Relaxed structures from a DFT study of CF3COOH adsorbed on bare β-Mo2N(001)

They can include metastable forms and reference structures, such as a clean host or a free molecule. Learned potentials proposed many of the starting structures, and made any amorphous part.

A slab (C2F3HMo64N32O2), relaxed in r2SCAN+rVV10 with the first 48 atoms held:
104
Lattice="12.0144 0 0 0 12.0144 0 0 0 27" pbc="T T F"
Mo 3.004 0 5
Mo 9.011 0 5
Mo 0 3.004 5
Mo 6.007 3.004 5
Mo 3.004 6.007 5
Mo 9.011 6.007 5
Mo 0 9.011 5
Mo 6.007 9.011 5
N 4.505 1.502 5.111
N 10.513 1.502 5.111
N 1.502 4.505 5.111
N 7.509 4.505 5.111
N 4.505 7.509 5.111
N 10.513 7.509 5.111
N 1.502 10.513 5.111
N 7.509 10.513 5.111
Mo 0 0 5.221
Mo 6.007 0 5.221
Mo 3.004 3.004 5.221
Mo 9.011 3.004 5.221
Mo 0 6.007 5.221
Mo 6.007 6.007 5.221
Mo 3.004 9.011 5.221
Mo 9.011 9.011 5.221
Mo 1.502 1.502 6.975
Mo 7.509 1.502 6.975
Mo 4.505 4.505 6.975
Mo 10.513 4.505 6.975
Mo 1.502 7.509 6.975
Mo 7.509 7.509 6.975
Mo 4.505 10.513 6.975
Mo 10.513 10.513 6.975
N 3.004 0 7.085
N 9.011 0 7.085
N 0 3.004 7.085
N 6.007 3.004 7.085
N 3.004 6.007 7.085
N 9.011 6.007 7.085
N 0 9.011 7.085
N 6.007 9.011 7.085
Mo 4.505 1.502 7.196
Mo 10.513 1.502 7.196
Mo 1.502 4.505 7.196
Mo 7.509 4.505 7.196
Mo 4.505 7.509 7.196
Mo 10.513 7.509 7.196
Mo 1.502 10.513 7.196
Mo 7.509 10.513 7.196
N 4.498 10.521 9.045
N 1.504 1.508 9.089
N 7.504 1.496 9.086
N 4.502 4.504 9.064
N 10.52 4.502 9.086
Mo 6.023 5.998 9.117
N 1.502 7.508 9.066
N 7.514 7.498 9.062
Mo 2.999 9.023 9.127
N 10.51 10.511 9.084
Mo 12.013 0.006 9.188
Mo 3.007 3.012 9.191
Mo 9.015 2.993 9.188
Mo 0.013 6.006 9.189
Mo 9.003 8.978 9.188
Mo 5.986 12.002 9.196
Mo 9.012 0.002 9.308
Mo 0.003 3.005 9.316
Mo 6.013 3.008 9.307
Mo 2.955 5.959 9.287
Mo 9.002 6.005 9.303
Mo 6 9.007 9.3
Mo 12.007 9.008 9.305
Mo 3.009 12.002 9.313
Mo 7.549 10.555 10.947
Mo 4.516 1.502 10.974
Mo 10.514 1.502 10.97
Mo 1.493 4.495 10.976
Mo 7.495 4.52 10.963
Mo 10.505 7.518 10.967
Mo 4.549 7.553 10.964
Mo 1.502 10.501 10.964
Mo 1.512 1.474 11.075
Mo 7.533 1.542 11.072
Mo 4.473 4.462 11.055
Mo 10.486 4.516 11.071
Mo 1.461 7.475 11.055
Mo 7.458 7.615 11.136
Mo 4.551 10.472 11.097
Mo 10.548 10.534 11.069
N 6.008 5.972 11.229
N 2.961 9.008 11.246
N 9.047 9.041 11.344
N 0.003 0.011 11.385
N 6.025 0.016 11.352
N 2.987 2.987 11.382
N 9.022 3.01 11.385
N 11.998 5.989 11.382
O 6.705 8.176 12.941
C 5.341 8.222 12.955
O 4.931 9.665 13.114
H 5.576 10.077 13.711
C 4.817 7.559 14.223
F 5.152 6.257 14.255
F 3.475 7.634 14.31
F 5.313 8.124 15.348

A slab (C2F3HMo64N32O2), relaxed in r2SCAN+rVV10 with the first 48 atoms held:
104
Lattice="12.0144 0 0 0 12.0144 0 0 0 27" pbc="T T F"
Mo 3.004 0 5
Mo 9.011 0 5
Mo 0 3.004 5
Mo 6.007 3.004 5
Mo 3.004 6.007 5
Mo 9.011 6.007 5
Mo 0 9.011 5
Mo 6.007 9.011 5
N 4.505 1.502 5.111
N 10.513 1.502 5.111
N 1.502 4.505 5.111
N 7.509 4.505 5.111
N 4.505 7.509 5.111
N 10.513 7.509 5.111
N 1.502 10.513 5.111
N 7.509 10.513 5.111
Mo 0 0 5.221
Mo 6.007 0 5.221
Mo 3.004 3.004 5.221
Mo 9.011 3.004 5.221
Mo 0 6.007 5.221
Mo 6.007 6.007 5.221
Mo 3.004 9.011 5.221
Mo 9.011 9.011 5.221
Mo 1.502 1.502 6.975
Mo 7.509 1.502 6.975
Mo 4.505 4.505 6.975
Mo 10.513 4.505 6.975
Mo 1.502 7.509 6.975
Mo 7.509 7.509 6.975
Mo 4.505 10.513 6.975
Mo 10.513 10.513 6.975
N 3.004 0 7.085
N 9.011 0 7.085
N 0 3.004 7.085
N 6.007 3.004 7.085
N 3.004 6.007 7.085
N 9.011 6.007 7.085
N 0 9.011 7.085
N 6.007 9.011 7.085
Mo 4.505 1.502 7.196
Mo 10.513 1.502 7.196
Mo 1.502 4.505 7.196
Mo 7.509 4.505 7.196
Mo 4.505 7.509 7.196
Mo 10.513 7.509 7.196
Mo 1.502 10.513 7.196
Mo 7.509 10.513 7.196
N 1.495 1.51 9.083
N 7.508 1.496 9.069
N 4.503 4.513 9.069
N 10.514 4.495 9.08
Mo 6.008 6.013 9.145
N 1.502 7.511 9.083
N 7.514 7.502 9.081
N 4.495 10.521 9.057
N 10.505 10.504 9.084
Mo 5.992 12.012 9.147
Mo 12.003 0 9.182
Mo 3.001 3.018 9.187
Mo 9.018 2.983 9.184
Mo 0.004 6.006 9.183
Mo 3.017 9.025 9.201
Mo 9.005 8.983 9.21
Mo 3.001 -0.001 9.294
Mo 9.034 0.02 9.304
Mo 0.002 3.006 9.313
Mo 6.002 2.998 9.298
Mo 2.968 5.969 9.297
Mo 9.018 6.011 9.299
Mo 0.001 9.008 9.315
Mo 6.009 9.021 9.271
Mo 4.511 1.498 10.964
Mo 10.514 1.501 10.97
Mo 1.502 4.512 10.976
Mo 7.512 4.491 10.955
Mo 4.577 7.541 11.002
Mo 10.489 7.51 10.984
Mo 1.51 10.509 10.978
Mo 7.495 10.518 10.964
Mo 1.522 1.47 11.067
Mo 7.532 1.563 11.056
Mo 4.472 4.435 11.059
Mo 10.495 4.538 11.065
Mo 1.506 7.487 11.069
Mo 7.415 7.596 11.104
Mo 4.566 10.416 11.117
Mo 10.557 10.536 11.07
N 6.001 0.052 11.26
N 6.012 5.915 11.251
N 0.009 0.013 11.382
N 2.97 2.983 11.385
N 9.045 3.008 11.385
N 0.003 6.007 11.375
N 2.957 9.004 11.352
N 9.046 9.03 11.36
O 5.925 8.145 12.625
C 5.65 9.489 12.896
O 6.919 10.19 13.086
H 7.498 9.635 13.635
F 3.853 8.793 14.278
C 4.958 9.551 14.255
F 4.604 10.809 14.566
F 5.765 9.112 15.254

A slab (C2F3HMo64N32O2), relaxed in r2SCAN+rVV10 with the first 48 atoms held:
104
Lattice="12.0144 0 0 0 12.0144 0 0 0 27" pbc="T T F"
Mo 3.004 0 5
Mo 9.011 0 5
Mo 0 3.004 5
Mo 6.007 3.004 5
Mo 3.004 6.007 5
Mo 9.011 6.007 5
Mo 0 9.011 5
Mo 6.007 9.011 5
N 4.505 1.502 5.111
N 10.513 1.502 5.111
N 1.502 4.505 5.111
N 7.509 4.505 5.111
N 4.505 7.509 5.111
N 10.513 7.509 5.111
N 1.502 10.513 5.111
N 7.509 10.513 5.111
Mo 0 0 5.221
Mo 6.007 0 5.221
Mo 3.004 3.004 5.221
Mo 9.011 3.004 5.221
Mo 0 6.007 5.221
Mo 6.007 6.007 5.221
Mo 3.004 9.011 5.221
Mo 9.011 9.011 5.221
Mo 1.502 1.502 6.975
Mo 7.509 1.502 6.975
Mo 4.505 4.505 6.975
Mo 10.513 4.505 6.975
Mo 1.502 7.509 6.975
Mo 7.509 7.509 6.975
Mo 4.505 10.513 6.975
Mo 10.513 10.513 6.975
N 3.004 0 7.085
N 9.011 0 7.085
N 0 3.004 7.085
N 6.007 3.004 7.085
N 3.004 6.007 7.085
N 9.011 6.007 7.085
N 0 9.011 7.085
N 6.007 9.011 7.085
Mo 4.505 1.502 7.196
Mo 10.513 1.502 7.196
Mo 1.502 4.505 7.196
Mo 7.509 4.505 7.196
Mo 4.505 7.509 7.196
Mo 10.513 7.509 7.196
Mo 1.502 10.513 7.196
Mo 7.509 10.513 7.196
N 1.497 1.51 9.049
Mo 6.002 -0.001 9.083
N 7.502 1.504 9.063
N 4.501 4.505 9.078
N 10.506 4.496 9.09
N 1.507 7.52 9.087
N 7.518 7.498 9.076
N 4.514 10.517 9.087
N 10.515 10.513 9.074
Mo 3 3.002 9.182
Mo 8.994 2.993 9.193
Mo 6.004 5.996 9.188
Mo 12.009 6.004 9.184
Mo 3.038 9.047 9.22
Mo 9.03 8.999 9.185
Mo 0.006 12.01 9.166
Mo 2.992 0.009 9.29
Mo 0.015 3.007 9.305
Mo 6.005 3.001 9.306
Mo 3.004 6.014 9.308
Mo 9.017 6.005 9.311
Mo 6.016 8.989 9.305
Mo 12.005 8.998 9.306
Mo 8.996 12 9.293
Mo 7.501 10.519 10.944
Mo 4.511 1.476 10.989
Mo 10.511 1.496 10.956
Mo 1.509 4.511 10.971
Mo 7.516 4.502 10.965
Mo 4.51 7.505 10.974
Mo 10.521 7.502 10.967
Mo 1.467 10.508 10.968
Mo 1.507 1.495 11.059
Mo 7.603 1.555 11.056
Mo 4.532 4.52 11.062
Mo 10.54 4.499 11.077
Mo 1.48 7.462 11.071
Mo 7.498 7.524 11.059
Mo 10.445 10.494 11.058
Mo 4.33 10.539 11.195
N 6.059 12.005 11.158
N 3 3.026 11.328
N 11.98 12.008 11.301
N 9.046 3.037 11.398
N 6.021 6.011 11.38
N 12.006 5.997 11.39
N 2.948 8.933 11.371
N 9.001 8.983 11.383
C 3.833 11.682 12.969
O 4.444 1.004 13.185
O 4.589 10.656 13.275
F 1.841 0.924 13.442
F 1.686 10.752 13.407
H 5.342 0.815 13.499
C 2.528 11.781 13.733
F 2.664 11.756 15.05

A slab (C2F3HMo64N32O2), relaxed in r2SCAN+rVV10 with the first 48 atoms held:
104
Lattice="12.0144 0 0 0 12.0144 0 0 0 27" pbc="T T F"
Mo 3.004 0 5
Mo 9.011 0 5
Mo 0 3.004 5
Mo 6.007 3.004 5
Mo 3.004 6.007 5
Mo 9.011 6.007 5
Mo 0 9.011 5
Mo 6.007 9.011 5
N 4.505 1.502 5.111
N 10.513 1.502 5.111
N 1.502 4.505 5.111
N 7.509 4.505 5.111
N 4.505 7.509 5.111
N 10.513 7.509 5.111
N 1.502 10.513 5.111
N 7.509 10.513 5.111
Mo 0 0 5.221
Mo 6.007 0 5.221
Mo 3.004 3.004 5.221
Mo 9.011 3.004 5.221
Mo 0 6.007 5.221
Mo 6.007 6.007 5.221
Mo 3.004 9.011 5.221
Mo 9.011 9.011 5.221
Mo 1.502 1.502 6.975
Mo 7.509 1.502 6.975
Mo 4.505 4.505 6.975
Mo 10.513 4.505 6.975
Mo 1.502 7.509 6.975
Mo 7.509 7.509 6.975
Mo 4.505 10.513 6.975
Mo 10.513 10.513 6.975
N 3.004 0 7.085
N 9.011 0 7.085
N 0 3.004 7.085
N 6.007 3.004 7.085
N 3.004 6.007 7.085
N 9.011 6.007 7.085
N 0 9.011 7.085
N 6.007 9.011 7.085
Mo 4.505 1.502 7.196
Mo 10.513 1.502 7.196
Mo 1.502 4.505 7.196
Mo 7.509 4.505 7.196
Mo 4.505 7.509 7.196
Mo 10.513 7.509 7.196
Mo 1.502 10.513 7.196
Mo 7.509 10.513 7.196
N 10.521 10.506 9.045
Mo 5.997 0.014 9.11
N 1.496 1.497 9.086
N 7.497 1.507 9.065
N 4.501 4.513 9.085
N 10.511 4.503 9.085
N 1.509 7.513 9.089
N 7.509 7.509 9.066
Mo 9.025 9.004 9.125
N 4.505 10.51 9.063
Mo 2.991 3.009 9.187
Mo 8.978 2.995 9.191
Mo 0.008 6.008 9.188
Mo 6.006 6.018 9.19
Mo 3.014 9.015 9.192
Mo 12.002 11.994 9.198
Mo 3.008 0.006 9.308
Mo 0.002 3.005 9.309
Mo 6.005 2.995 9.303
Mo 3.005 6.01 9.315
Mo 9.009 6.001 9.305
Mo 5.958 8.961 9.286
Mo 12 9.016 9.313
Mo 9.008 12.009 9.3
Mo 10.556 1.541 10.948
Mo 4.52 1.486 10.961
Mo 1.501 4.508 10.969
Mo 7.518 4.497 10.968
Mo 4.495 7.499 10.976
Mo 10.501 7.509 10.964
Mo 1.502 10.525 10.974
Mo 7.551 10.557 10.959
Mo 1.544 1.525 11.072
Mo 7.621 1.457 11.137
Mo 4.516 4.479 11.071
Mo 10.533 4.54 11.07
Mo 1.472 7.518 11.075
Mo 7.474 7.471 11.054
Mo 4.461 10.479 11.056
Mo 10.47 10.56 11.097
N 5.974 0.004 11.22
N 9.008 8.97 11.244
N 0.016 0.017 11.354
N 3.01 3.016 11.384
N 9.045 3.042 11.35
N 0.01 6.01 11.385
N 5.99 5.992 11.382
N 2.986 8.993 11.382
O 8.166 0.696 12.942
C 8.212 11.346 12.952
O 9.655 10.937 13.114
H 10.061 11.587 13.711
C 7.543 10.816 14.214
F 6.24 11.148 14.239
F 7.62 9.474 14.296
F 8.101 11.309 15.344

A slab (C2F3HMo64N32O2), relaxed in rev-vdW-DF2 with the first 48 atoms held:
104
Lattice="12.0456 0 0 0 12.0456 0 0 0 27.0702" pbc="T T F"
Mo 3.012 0 5.013
Mo 9.034 0 5.013
Mo 0 3.012 5.013
Mo 6.023 3.012 5.013
Mo 3.012 6.023 5.013
Mo 9.034 6.023 5.013
Mo 0 9.034 5.013
Mo 6.023 9.034 5.013
N 4.517 1.506 5.124
N 10.54 1.506 5.124
N 1.506 4.517 5.124
N 7.529 4.517 5.124
N 4.517 7.529 5.124
N 10.54 7.529 5.124
N 1.506 10.54 5.124
N 7.529 10.54 5.124
Mo 0 0 5.235
Mo 6.023 0 5.235
Mo 3.012 3.012 5.235
Mo 9.034 3.012 5.235
Mo 0 6.023 5.235
Mo 6.023 6.023 5.235
Mo 3.012 9.034 5.235
Mo 9.034 9.034 5.235
Mo 1.506 1.506 6.993
Mo 7.529 1.506 6.993
Mo 4.517 4.517 6.993
Mo 10.54 4.517 6.993
Mo 1.506 7.529 6.993
Mo 7.529 7.529 6.993
Mo 4.517 10.54 6.993
Mo 10.54 10.54 6.993
N 3.012 0 7.103
N 9.034 0 7.103
N 0 3.012 7.103
N 6.023 3.012 7.103
N 3.012 6.023 7.103
N 9.034 6.023 7.103
N 0 9.034 7.103
N 6.023 9.034 7.103
Mo 4.517 1.506 7.215
Mo 10.54 1.506 7.215
Mo 1.506 4.517 7.215
Mo 7.529 4.517 7.215
Mo 4.517 7.529 7.215
Mo 10.54 7.529 7.215
Mo 1.506 10.54 7.215
Mo 7.529 10.54 7.215
N 1.502 1.501 9.109
N 7.52 1.512 9.084
N 4.512 4.522 9.11
N 10.539 4.516 9.106
N 1.508 7.529 9.112
N 7.526 7.527 9.095
N 4.515 10.537 9.093
N 10.546 10.534 9.072
Mo 6.018 0.018 9.164
Mo 3.002 3.014 9.209
Mo 9.007 3.006 9.201
Mo 0.004 6.021 9.21
Mo 6.02 6.03 9.21
Mo 3.014 9.034 9.21
Mo 9.046 9.03 9.163
Mo 12.036 12.029 9.215
Mo 3.014 0.003 9.328
Mo 6.021 3.004 9.324
Mo 12.042 3.007 9.327
Mo 3.013 6.025 9.334
Mo 9.031 6.016 9.325
Mo 5.978 8.988 9.304
Mo 12.035 9.041 9.332
Mo 9.029 12.038 9.32
Mo 4.526 1.498 11.005
Mo 10.575 1.546 10.987
Mo 1.505 4.518 11.009
Mo 7.537 4.512 11.007
Mo 4.51 7.524 11.013
Mo 10.533 7.525 11.004
Mo 1.509 10.549 11.013
Mo 7.57 10.579 11.011
Mo 1.536 1.527 11.103
Mo 4.527 4.499 11.102
Mo 10.563 4.548 11.1
Mo 1.488 7.537 11.105
Mo 7.503 7.493 11.088
Mo 4.485 10.517 11.088
Mo 10.496 10.576 11.131
Mo 7.612 1.436 11.166
N 9.052 3.041 11.346
N 9.032 8.989 11.285
N 5.98 12.043 11.285
N 0.011 0.012 11.365
N 3.016 3.022 11.399
N 0.013 6.026 11.4
N 6.008 6.012 11.399
N 3.001 9.022 11.397
O 8.215 0.709 12.976
C 8.254 11.384 13.003
O 9.705 10.966 13.15
H 10.133 11.621 13.745
C 7.597 10.867 14.287
F 6.287 11.214 14.333
F 7.664 9.514 14.379
F 8.184 11.368 15.413

A slab (C2F3HMo64N32O2), relaxed in vdW-DF2 with the first 48 atoms held:
104
Lattice="12.3616 0 0 0 12.3616 0 0 0 27.7803" pbc="T T F"
Mo 3.091 0 5.144
Mo 9.271 0 5.144
Mo 0 3.091 5.144
Mo 6.181 3.091 5.144
Mo 3.091 6.181 5.144
Mo 9.271 6.181 5.144
Mo 0 9.271 5.144
Mo 6.181 9.271 5.144
N 4.635 1.545 5.259
N 10.817 1.545 5.259
N 1.545 4.635 5.259
N 7.726 4.635 5.259
N 4.635 7.726 5.259
N 10.817 7.726 5.259
N 1.545 10.817 5.259
N 7.726 10.817 5.259
Mo 0 0 5.372
Mo 6.181 0 5.372
Mo 3.091 3.091 5.372
Mo 9.271 3.091 5.372
Mo 0 6.181 5.372
Mo 6.181 6.181 5.372
Mo 3.091 9.271 5.372
Mo 9.271 9.271 5.372
Mo 1.545 1.545 7.177
Mo 7.726 1.545 7.177
Mo 4.635 4.635 7.177
Mo 10.817 4.635 7.177
Mo 1.545 7.726 7.177
Mo 7.726 7.726 7.177
Mo 4.635 10.817 7.177
Mo 10.817 10.817 7.177
N 3.091 0 7.29
N 9.271 0 7.29
N 0 3.091 7.29
N 6.181 3.091 7.29
N 3.091 6.181 7.29
N 9.271 6.181 7.29
N 0 9.271 7.29
N 6.181 9.271 7.29
Mo 4.635 1.545 7.404
Mo 10.817 1.545 7.404
Mo 1.545 4.635 7.404
Mo 7.726 4.635 7.404
Mo 4.635 7.726 7.404
Mo 10.817 7.726 7.404
Mo 1.545 10.817 7.404
Mo 7.726 10.817 7.404
Mo 6.166 0.002 9.347
N 7.727 7.727 9.343
N 4.635 10.812 9.339
N 10.827 10.807 9.316
N 1.539 1.539 9.367
N 7.709 1.549 9.353
N 4.633 4.643 9.369
N 10.813 4.635 9.368
N 1.554 7.734 9.372
Mo 9.288 9.264 9.392
Mo 3.082 3.098 9.463
Mo 9.237 3.082 9.476
Mo 0.009 6.188 9.459
Mo 6.182 6.189 9.463
Mo 3.1 9.277 9.47
Mo 12.347 12.334 9.472
Mo 3.091 0.004 9.614
Mo 0.007 3.098 9.614
Mo 6.185 3.078 9.619
Mo 3.089 6.179 9.629
Mo 9.274 6.179 9.613
Mo 6.12 9.21 9.591
Mo 12.34 9.275 9.626
Mo 9.265 12.353 9.603
Mo 4.653 1.512 11.3
Mo 10.887 1.599 11.287
Mo 1.542 4.64 11.317
Mo 7.734 4.629 11.316
Mo 4.626 7.711 11.323
Mo 10.794 7.73 11.311
Mo 1.542 10.837 11.321
Mo 7.757 10.87 11.3
Mo 1.605 1.582 11.413
Mo 4.648 4.6 11.415
Mo 10.844 4.673 11.412
Mo 1.511 7.734 11.419
Mo 7.673 7.683 11.392
Mo 4.561 10.753 11.394
Mo 10.762 10.888 11.443
N 6.139 0.006 11.49
Mo 7.881 1.534 11.478
N 9.265 9.226 11.553
N 0.027 0.028 11.674
N 3.1 3.109 11.717
N 9.329 3.148 11.701
N 0.01 6.186 11.713
N 6.16 6.158 11.712
N 3.058 9.238 11.722
O 8.331 0.688 13.352
C 8.379 11.698 13.352
O 9.972 11.258 13.487
H 10.387 11.929 14.065
F 7.933 9.753 14.726
C 7.806 11.121 14.658
F 6.458 11.403 14.745
F 8.395 11.634 15.796
